Relaxed surfaces of BiGaO3 (R3c)

Miller indices refer to the conventional cell with roughly a = 5.5 Å, c = 13.7 Å. A slab's termination, or an adsorbate's site, needn't be the most stable one. Unless it was free, the lattice is the bulk crystal's, which may come from another functional.

A (01-12) slab (6 Bi, 6 Ga and 18 O atoms), relaxed in r2SCAN with the first 10 atoms held:
30
Lattice="5.5283 0 0 0 5.5839 0 0 0 24.4058" pbc="T T F"
O 0.321 2.283 11.158
O 2.443 5.075 11.158
Bi 0 0.053 11.447
Bi 2.764 2.845 11.447
O 4.058 1.146 12.792
O 4.234 3.937 12.792
O 1.149 0.828 13.247
Ga 0 2.565 13.197
O 1.615 3.62 13.247
Ga 2.764 5.357 13.197
O 5.018 2.251 7.349
O 3.275 5.043 7.349
Bi 5.431 0.067 7.498
Bi 2.862 2.859 7.498
O 1.6 1.272 8.831
O 1.164 4.064 8.831
Ga 0.031 2.554 9.247
Ga 2.733 5.346 9.247
O 4.502 0.632 9.373
O 3.79 3.424 9.373
O 5.453 2.361 15.106
O 2.839 5.153 15.106
Bi 0.309 0.148 15.467
Bi 2.455 2.94 15.467
O 1.645 1.114 16.889
O 1.119 3.906 16.889
Ga 5.214 2.765 16.998
Ga 3.078 5.557 16.998
O 4.553 1.045 17.239
O 3.739 3.837 17.239

A (11-20) slab (8 Bi, 8 Ga and 24 O atoms), relaxed in r2SCAN:
40
Lattice="5.5839 0 0 0.1106 7.8568 0 0 0 25.341" pbc="T T F"
O 1.118 1.67 7.336
O 4.666 5.466 7.498
O 2.232 7.094 7.87
Bi 0.301 7.757 8.173
Ga 3.075 5.612 8.395
Ga 2.36 1.92 8.609
O 2.41 3.825 8.588
Bi 0.061 3.969 8.638
O 3.714 1.272 9.657
O 0.75 5.687 9.785
O 0.992 1.312 9.994
O 3.561 5.785 10.22
O 4.904 3.574 10.884
Bi 2.617 0.029 11.222
Ga 5.166 1.715 11.277
Bi 2.706 3.987 11.298
Ga 5.227 5.781 11.282
O 4.982 7.645 11.665
O 3.358 1.869 12.375
O 0.98 5.247 12.594
O 3.772 5.247 12.747
O 0.566 1.869 12.965
O 2.19 7.645 13.676
Bi 5.498 3.987 14.043
Bi 5.408 0.029 14.119
Ga 2.375 1.715 14.064
Ga 2.435 5.781 14.059
O 2.112 3.574 14.457
O 0.769 5.785 15.121
O 3.784 1.312 15.347
O 3.542 5.687 15.556
O 0.922 1.272 15.684
Ga 5.152 1.92 16.732
Bi 2.853 3.969 16.703
O 5.202 3.825 16.753
Ga 0.283 5.612 16.946
Bi 3.093 7.757 17.168
O 5.024 7.094 17.471
O 1.875 5.466 17.843
O 3.91 1.67 18.005

A (10-14) slab (8 Bi, 8 Ga and 24 O atoms), relaxed in r2SCAN with the first 16 atoms held:
40
Lattice="5.5283 0 0 0 7.8576 0 0 0 25.6266" pbc="T T F"
Bi 2.764 0.037 11.096
Bi 2.764 3.966 11.096
Ga 0 1.783 11.4
Ga 0 5.712 11.4
O 0.321 3.669 11.653
O 5.208 7.598 11.653
O 1.47 1.358 12.813
O 4.058 5.286 12.813
O 4.379 1.809 13.137
O 1.149 5.738 13.137
Bi 0 3.927 13.887
Bi 0 7.856 13.887
Ga 2.764 1.744 14.192
Ga 2.764 5.673 14.192
O 2.443 3.63 14.444
O 3.085 7.559 14.444
Bi 1.357 3.718 6.844
O 2.492 1.711 7.136
O 1.663 5.823 7.333
O 5.346 2.525 7.69
Bi 1.09 0.388 8.071
Ga 3.72 2.231 8.467
O 2.629 3.79 8.612
Ga 2.818 5.757 8.8
O 3.067 7.623 8.836
O 1.263 1.32 10.016
O 4.209 5.306 10.027
O 3.955 1.896 10.282
O 1.625 5.781 10.368
O 1.202 1.417 15.376
O 4.232 5.22 15.439
O 3.797 1.928 15.894
O 1.532 5.721 16.146
Ga 5.49 1.805 16.64
Bi 2.703 3.884 16.718
Ga 5.393 5.394 16.937
Bi 3.086 7.581 16.911
O 0.358 3.528 17.242
O 5.164 0.097 17.286
O 3.872 5.722 17.907

A (0001) slab (6 Bi, 6 Ga and 18 O atoms), relaxed in r2SCAN with the first 10 atoms held:
30
Lattice="5.5283 0 0 -2.7641 4.7876 0 0 0 27.4344" pbc="T T F"
Ga 0 3.192 11.812
O -0.321 1.512 12.706
O 1.615 3.754 12.706
O -1.294 4.309 12.706
Bi 2.764 1.596 13.332
Ga 0 0 14.103
O 3.913 0.562 14.997
O 1.294 1.118 14.997
O 3.085 3.108 14.997
Bi 0 3.192 15.623
Ga 0 0 7.955
O 1.685 0.452 8.166
O 4.294 1.233 8.166
O 2.313 3.102 8.166
Bi 0 3.192 8.749
Ga 2.764 1.596 9.388
O 1.14 2.109 10.435
O -1.507 2.745 10.435
O 0.367 4.72 10.435
Bi 0 0 11.032
Ga 2.764 1.596 16.364
O -1.055 2.028 17.289
O 1.535 2.86 17.289
O -0.48 4.687 17.289
Bi 0 0 18.065
Ga 0 3.192 18.66
O 0.799 1.654 19.583
O -1.732 3.269 19.583
O 0.933 4.653 19.583
Bi 2.764 1.596 20.401
